Relaxed surfaces of Ca3Ag2Zn2P4 (P-3m1)

Miller indices refer to the conventional cell with roughly a = 4.2 Å, c = 14.6 Å. A slab's termination, or an adsorbate's site, needn't be the most stable one. Unless it was free, the lattice is the bulk crystal's, which may come from another functional.

A (01-12) slab (16 Ag, 24 Ca, 32 P and 16 Zn atoms), relaxed in r2SCAN+rVV10:
88
Lattice="8.401 0 0 0 16.1223 0 0 0 28.0051" pbc="T T F"
Ag 2.186 2.475 7.724
Ag 6.215 2.475 7.724
Ca 0 16.119 7.776
P 0 2.702 8.599
P 4.2 3.341 8.557
Zn 0 9.521 8.922
Zn 4.2 9.556 8.955
Ca 2.158 5.329 9.11
Ca 6.243 5.329 9.11
P 2.096 10.661 9.131
P 6.305 10.661 9.131
Ca 4.2 12.749 9.286
P 2.012 14.816 9.264
P 6.389 14.816 9.264
Ca 0 12.677 9.368
P 0 7.276 9.476
P 4.2 7.325 9.52
Ag 4.2 15.606 10.105
Zn 2.097 8.362 10.36
Zn 6.304 8.362 10.36
Ag 0 15.411 10.641
Ca 2.075 1.609 10.669
Ca 6.326 1.609 10.669
Ag 0 3.901 10.796
Ag 4.2 3.89 10.981
Zn 2.089 11.072 11.536
Zn 6.312 11.072 11.536
P 2.061 4.468 12.031
P 6.34 4.468 12.031
P 0 12.22 12.238
P 4.2 12.183 12.207
Ca 0 6.769 12.33
Ca 4.2 6.769 12.375
Ca 2.189 14.306 12.378
Ca 6.212 14.306 12.378
P 4.2 0.473 12.473
P 0 0.554 12.69
P 2.089 8.855 12.727
P 6.312 8.855 12.727
Zn 0 10.011 13.407
Zn 4.2 9.97 13.4
Ag 2.166 1.017 13.748
Ag 6.235 1.017 13.748
Ca 0 3.261 13.958
Ca 4.2 3.306 14.047
Ag 2.035 5.55 14.257
Ag 6.366 5.55 14.257
Zn 0 12.719 14.605
Zn 4.2 12.677 14.598
P 4.2 6.012 15.315
P 2.111 13.834 15.279
P 6.29 13.834 15.279
P 0 6.093 15.532
Ca 2.011 8.383 15.627
Ca 6.39 8.383 15.627
Ca 0 15.92 15.63
Ca 4.2 15.919 15.675
P 0 10.506 15.798
P 4.2 10.469 15.767
P 2.139 2.098 15.974
P 6.262 2.098 15.974
Zn 2.111 11.617 16.469
Zn 6.29 11.617 16.469
Ag 0 2.676 17.024
Ag 4.2 2.666 17.209
Ca 2.125 4.958 17.336
Ca 6.276 4.958 17.336
Ag 4.2 7.278 17.364
Zn 2.103 14.327 17.645
Zn 6.298 14.327 17.645
Ag 0 7.082 17.9
P 0 15.364 18.485
P 4.2 15.413 18.529
Ca 4.2 10.012 18.637
P 2.188 7.873 18.741
P 6.213 7.873 18.741
Ca 0 9.94 18.719
Ca 2.042 1.237 18.895
Ca 6.359 1.237 18.895
P 2.104 12.027 18.874
P 6.297 12.027 18.874
Zn 0 13.133 19.05
Zn 4.2 13.168 19.083
P 0 3.225 19.448
P 4.2 3.865 19.407
Ca 4.2 6.57 20.229
Ag 2.014 4.091 20.281
Ag 6.387 4.091 20.281

A (01-11) slab (6 Ag, 9 Ca, 12 P and 6 Zn atoms), relaxed in r2SCAN+rVV10:
33
Lattice="4.2005 0 0 -2.1002 14.8401 0 0 0 27.7425" pbc="T T F"
Ag 2.1 2.424 7.572
P 0 2.651 8.629
Ca 2.1 4.789 9.508
Zn 0 8.945 10.249
Ca 2.1 0.993 10.273
P 0 6.634 10.351
P 2.1 10.025 10.633
Ag 0 3.14 11.05
Ca 0 11.984 11.279
Zn 2.1 7.481 11.38
P 2.1 14.133 11.648
P 2.1 3.368 12.315
Ag 0 14.483 13.018
Ca 0 5.54 13.083
Zn 2.1 9.924 13.059
P 2.1 7.521 13.788
Ca 0 1.783 13.871
P 0 10.886 13.955
Ag 2.1 3.924 14.724
Zn 0 8.483 14.684
Ca 2.1 12.867 14.659
P 2.1 0.199 15.428
P 0 4.274 16.095
Zn 0 10.925 16.362
Ca 2.1 6.423 16.463
Ag 0 0.426 16.692
P 0 8.382 17.11
P 2.1 11.773 17.391
Ca 2.1 2.574 17.47
Zn 2.1 9.462 17.493
Ca 0 13.618 18.235
P 0 0.916 19.114
Ag 2.1 1.143 20.17

A (0001) slab (2 Ag, 3 Ca, 4 P and 2 Zn atoms), relaxed in r2SCAN+rVV10:
11
Lattice="4.2005 0 0 -2.1002 3.6377 0 0 0 27.6042" pbc="T T F"
Zn 0 2.425 7.747
P 2.1 1.213 8.052
Ca 0 0 9.906
Ag 2.1 1.213 11.838
P 0 2.425 11.853
Ca 0 0 13.802
P 2.1 1.213 15.751
Ag 0 2.425 15.767
Ca 0 0 17.698
P 0 2.425 19.552
Zn 2.1 1.213 19.858

A (11-26) slab (14 Ag, 21 Ca, 28 P and 14 Zn atoms), relaxed in r2SCAN+rVV10:
77
Lattice="7.2755 0 0 0 19.1257 0 0 0 26.5629" pbc="T T F"
P 2.569 4.142 7.762
P 4.901 18.134 8.034
Ca 3.882 1.591 8.143
Ag 2.571 17.744 8.262
Ca 3.325 14.862 8.457
Zn 4.745 4.461 8.597
P 2.315 12.276 8.621
Ag 4.661 11.893 8.82
P 6.198 2.778 9.318
Ca 3.824 9.068 9.322
Ag 5.895 16.338 9.353
Ca 7.166 0.064 9.53
Zn 1.295 3.133 9.484
Zn 2.615 5.539 9.6
P 1.071 16.435 9.616
P 4.864 6.482 9.818
Ca 0.043 13.484 9.987
Ag 1.272 10.6 10.093
P 6.103 10.68 10.343
P 2.461 1.425 10.742
Ca 7.204 7.809 10.946
Zn 6.151 4.626 10.983
Ca 3.715 17.944 11.016
P 4.831 14.967 11.115
Zn 4.893 1.968 11.241
Ag 2.365 15.14 11.291
P 1.199 5.245 11.451
Ca 3.522 12.234 11.538
P 2.385 9.329 11.926
Ag 4.838 9.44 12.121
P 6.08 0.084 12.256
Zn 2.414 3.299 12.349
Ca 7.191 16.534 12.436
Ca 3.661 6.499 12.459
Zn 1.22 0.546 12.651
P 1.187 13.623 12.848
Ag 5.985 13.641 12.841
P 4.841 3.843 12.904
Ca 0 10.823 13.281
Ag 1.29 8.005 13.722
P 6.089 8.022 13.715
P 2.435 17.803 13.659
Zn 6.056 1.974 13.912
Ca 0.085 5.112 14.127
Ca 3.614 15.147 14.104
Zn 4.862 18.346 14.214
P 1.196 2.436 14.307
Ag 2.437 12.206 14.442
P 4.891 12.317 14.637
Ca 3.754 9.412 15.025
P 6.077 16.401 15.112
Zn 2.383 0.552 15.322
Ag 4.91 6.506 15.272
P 2.445 6.679 15.448
Ca 3.56 3.702 15.547
Ca 0.071 13.837 15.617
Zn 1.125 17.02 15.58
P 4.815 1.095 15.821
P 1.173 10.966 16.22
Ag 6.004 11.046 16.47
Ca 7.232 8.162 16.576
P 2.412 15.164 16.745
P 6.205 5.211 16.947
Ca 0.11 2.456 17.033
Zn 4.66 16.107 16.963
Zn 5.981 18.513 17.079
Ag 1.38 5.308 17.209
Ca 3.451 12.578 17.241
P 1.078 18.868 17.245
Ag 2.615 9.753 17.743
P 4.961 9.369 17.942
Zn 2.531 17.185 17.966
Ca 3.95 6.784 18.105
Ag 4.704 3.902 18.301
Ca 3.394 0.929 18.42
P 2.375 3.512 18.529
P 4.706 17.504 18.801

A (10-13) slab (8 Ag, 12 Ca, 16 P and 8 Zn atoms), relaxed in r2SCAN+rVV10:
44
Lattice="4.2005 0 0 2.1002 18.0581 0 0 0 26.5736" pbc="T T F"
P 2.1 3.534 7.695
Ag 2.1 16.475 7.979
Ca 2.1 13.383 8.646
Ca 2.1 0.895 8.723
Zn 4.2 3.251 8.776
P 4.2 11.485 8.757
P 4.2 16.05 8.889
Zn 2.1 4.944 9.494
Ag 2.1 10.493 9.51
Ca 4.2 8.339 9.746
P 4.2 1.492 10.59
P 4.2 5.556 10.574
Ag 4.2 14.371 10.717
Ca 2.1 16.703 11.235
P 2.1 9.134 11.631
Ca 4.2 11.449 11.686
Zn 2.1 1.307 11.896
P 2.1 13.796 11.874
Zn 4.2 3.541 11.971
Ca 2.1 6.155 12.595
Ag 4.2 8.455 12.766
P 2.1 3.358 13.307
P 4.2 17.37 13.267
Ag 2.1 12.272 13.808
Ca 4.2 14.572 13.979
Zn 2.1 17.186 14.603
Zn 2.1 1.362 14.677
P 4.2 6.931 14.7
Ca 2.1 9.278 14.887
P 4.2 11.593 14.942
Ca 4.2 4.024 15.338
Ag 2.1 6.356 15.856
P 4.2 1.178 15.983
P 2.1 15.171 15.999
Ca 2.1 12.389 16.828
Ag 4.2 10.234 17.063
Zn 4.2 15.783 17.079
P 2.1 4.677 17.685
P 2.1 9.242 17.817
Zn 2.1 17.476 17.798
Ca 2.1 1.774 17.851
Ca 4.2 7.344 17.927
Ag 4.2 4.252 18.595
P 4.2 17.194 18.878

A (11-22) slab (12 Ag, 18 Ca, 24 P and 12 Zn atoms), relaxed in r2SCAN+rVV10:
66
Lattice="7.2755 0 0 0 14.988 0 0 0 26.9427" pbc="T T F"
P 5.835 12.997 7.436
Ag 7.051 0.098 7.813
Ca 0.383 3.738 7.845
Ag 0.814 12.427 7.99
P 2.511 5.42 8.237
Ca 3.575 14.36 8.426
P 1.511 1.484 8.769
Zn 4.736 6.013 8.783
P 4.91 8.322 9.044
Zn 2.685 7.531 9.225
Ca 7.237 9.976 9.484
Ag 4.883 11.892 9.511
Ca 3.671 3.127 9.695
P 2.383 11.983 9.791
P 6.164 4.703 10.093
Zn 1.276 5.423 10.372
Ca 7.118 13.814 10.477
Ag 2.357 0.611 10.936
P 4.868 0.719 10.891
Zn 6.061 7.22 10.867
P 1.192 7.846 11.031
Ca 3.646 9.572 11.364
Ca 7.247 2.43 11.458
P 6.001 11.362 11.778
Ag 1.193 11.422 11.913
P 2.447 4.201 12.102
Zn 4.859 4.865 12.276
Ca 3.649 13.197 12.334
Zn 2.462 6.616 12.774
P 1.189 0.036 13
Ag 5.989 0.088 13.033
P 4.846 7.252 12.975
Ca 3.608 1.906 13.479
Ca 0.029 8.962 13.464
P 2.449 10.832 13.943
Ag 4.925 10.78 13.91
P 6.067 3.615 13.967
Zn 1.176 4.252 14.169
Ca 7.264 12.658 14.609
Zn 6.054 6.003 14.667
P 1.19 6.667 14.841
Ag 2.445 14.434 15.029
P 4.912 14.493 15.165
Ca 3.666 8.438 15.484
Ca 7.267 1.296 15.579
P 2.446 3.022 15.911
Ag 1.281 10.256 16.006
Zn 4.852 3.648 16.076
P 6.045 10.149 16.051
Ca 3.795 12.042 16.466
Zn 2.362 5.445 16.57
P 4.749 6.165 16.85
Ca 7.242 7.741 17.247
P 1.254 13.873 17.151
Ag 6.03 13.964 17.431
Ca 3.676 0.892 17.459
Zn 0.953 3.336 17.718
P 6.003 2.545 17.899
Zn 6.177 4.855 18.16
P 2.127 9.384 18.174
Ca 0.062 11.496 18.517
P 1.127 5.447 18.706
Ag 2.824 13.429 18.953
Ca 3.255 7.13 19.097
Ag 3.862 10.77 19.13
P 5.078 12.858 19.507

A (11-27) slab (14 Ag, 21 Ca, 28 P and 14 Zn atoms), relaxed in r2SCAN+rVV10:
77
Lattice="7.2755 0 0 3.6377 20.5703 0 0 0 24.6031" pbc="T T F"
P 8.498 19.199 7.604
P 2.461 3.664 7.665
P 5.938 13.381 7.771
Ca 6.944 15.986 7.782
Ag 6.16 18.841 7.827
Ca 3.829 1.204 7.908
Ag 8.288 12.999 7.934
Ca 7.451 10.157 8.222
P 8.518 7.575 8.376
Zn 6.519 6.67 8.518
Zn 4.458 4.033 8.747
Ag 9.493 17.35 8.834
Zn 1.997 5.434 9.104
Ag 4.885 11.588 9.097
P 4.662 17.428 9.072
P 6.111 2.357 9.161
Ca 3.655 14.481 9.209
Ca 10.762 20.205 9.187
Zn 1.258 2.701 9.445
P 2.449 11.665 9.364
Ca 3.538 8.704 9.726
P 4.882 6.071 9.906
P 2.4 0.845 10.512
P 8.437 15.859 10.496
Ag 5.96 16.01 10.616
Ca 7.302 18.822 10.591
Ca 7.133 13.102 10.66
P 6.009 10.174 10.817
Zn 6.23 4.084 10.914
Zn 4.839 1.358 10.992
Ag 8.469 10.279 11.038
Ca 7.389 7.336 11.246
P 1.264 4.686 11.369
Ca 3.544 17.333 11.941
P 9.693 19.979 11.883
P 4.8 14.39 12.101
Ag 9.606 14.389 12.073
Zn 2.407 2.689 12.181
Ca 3.638 11.564 12.302
Zn 4.868 20.439 12.422
P 2.476 8.738 12.502
Ag 4.945 8.739 12.53
P 4.858 3.149 12.72
Ca 3.732 5.795 12.662
P 6.011 18.442 13.234
Ca 7.162 15.792 13.357
Zn 6.074 1.199 13.611
Ag 6.082 12.849 13.565
Zn 8.321 19.044 13.689
P 8.542 12.954 13.786
Ca 7.418 10.026 13.943
Ca 7.249 4.306 14.012
Ag 1.316 7.118 13.987
P 1.237 1.713 14.091
P 6.114 7.269 14.107
P 9.669 17.057 14.697
Ca 3.738 14.424 14.877
P 4.826 11.463 15.239
Zn 6.018 20.427 15.158
P 4.802 0.201 15.442
Ca 3.789 2.923 15.416
Ca 3.62 8.647 15.394
P 2.613 5.699 15.531
Ag 2.39 11.54 15.506
Zn 5.278 17.694 15.499
Ag 5.058 5.778 15.769
Zn 10.093 19.095 15.856
Zn 8.032 16.458 16.085
P 6.033 15.553 16.227
Ca 7.1 12.971 16.382
Ca 7.084 1.354 16.695
Ag 6.263 10.129 16.669
Ag 1.115 4.286 16.776
Ca 7.607 7.142 16.821
P 8.613 9.747 16.832
P 4.815 19.464 16.938
P 6.053 3.929 16.999
